Relaxed structures from a DFT study of the aqueous cleavage of the Si-N bond of Si(OH)3-NH2 (a cluster model of silicon nitride) by H3PO4; 3 further explicit waters

They can include metastable forms and fragments. Learned potentials proposed many of the starting structures.

The reactants' complex (14 H, 1 N, 10 O, 1 P and 1 Si atoms, singlet), relaxed in B3LYP-D4 in a continuum of water:
27
pbc="F F F"
O -1.292 0.789 -1.707
Si 0.266 0.935 -2.079
O 1.072 2.207 -1.51
O 0.345 0.859 -3.699
N 1.1 -0.532 -1.399
O 1.908 1.35 3.284
P 1.052 1.208 1.938
O -0.432 1.463 2.465
O 1.155 -0.188 1.368
O 1.515 2.323 1.044
O -0.537 -2.844 -1.357
O -0.882 -1.932 1.217
O -2.179 0.37 0.766
H -1.63 0.662 -0.777
H 1.256 2.286 -0.518
H 1.165 1.1 -4.157
H 0.548 -1.411 -1.543
H 2.037 -0.68 -1.794
H 1.721 0.668 3.952
H -1.143 1.121 1.85
H 1.216 -0.436 -0.357
H -0.751 -2.63 -0.417
H -1.37 -2.721 -1.838
H -0.999 -2.476 2.011
H -0.086 -1.359 1.382
H -3.135 0.439 0.914
H -1.921 -0.569 0.96

The products' complex (14 H, 1 N, 10 O, 1 P and 1 Si atoms, singlet), relaxed in B3LYP-D4 in a continuum of water:
27
pbc="F F F"
O -2.95 -0.701 2.205
Si -1.701 -0.746 1.158
O -1.947 -2.094 0.295
O -0.237 -0.792 1.877
N 2.599 0.68 -0.714
O 0.214 2.079 -0.348
P -0.992 1.397 -0.934
O -2.019 2.573 -1.298
O -0.78 0.488 -2.105
O -1.773 0.614 0.222
O 0.82 1.612 2.251
O 1.75 -1.856 0.12
O -0.256 -2.114 -1.803
H -2.989 0.004 2.868
H -1.369 -2.238 -0.499
H 1.156 -2.085 -0.629
H 2.915 0.67 -1.689
H 3.349 1.055 -0.124
H 1.786 1.601 2.334
H 0.642 1.902 1.32
H 1.741 1.276 -0.623
H 2.358 -0.297 -0.407
H 1.127 -1.58 0.826
H 0.203 0.081 2.101
H -2.82 2.273 -1.759
H -0.423 -1.162 -2.044
H -0.406 -2.638 -2.603

An intermediate (14 H, 1 N, 10 O, 1 P and 1 Si atoms, singlet), relaxed in B3LYP-D4 in a continuum of water:
27
pbc="F F F"
O 0.109 1.828 -1.734
Si -1.016 1.493 -0.547
O -1.973 0.146 -0.687
O -1.366 2.63 0.616
N -2.313 2.414 -1.686
O 2.147 0.312 2.043
P 0.591 0.517 1.94
O 0.18 1.688 2.765
O 0.241 0.646 0.441
O -0.083 -0.818 2.455
O 1.224 -2.363 -1.185
O 3.085 -1.739 0.755
O -0.96 -2.213 0.434
H 1.002 1.519 -1.523
H -1.646 -0.677 -0.267
H -0.894 2.518 1.467
H -3.246 2.426 -1.266
H -2.053 3.39 -1.856
H 2.521 -0.487 1.535
H -0.425 -1.423 1.722
H -2.406 1.967 -2.603
H 1.414 -3.166 -1.696
H 1.126 -1.659 -1.848
H 3.928 -1.534 0.321
H 2.464 -1.968 0.022
H -1.45 -3.041 0.552
H -0.201 -2.408 -0.169
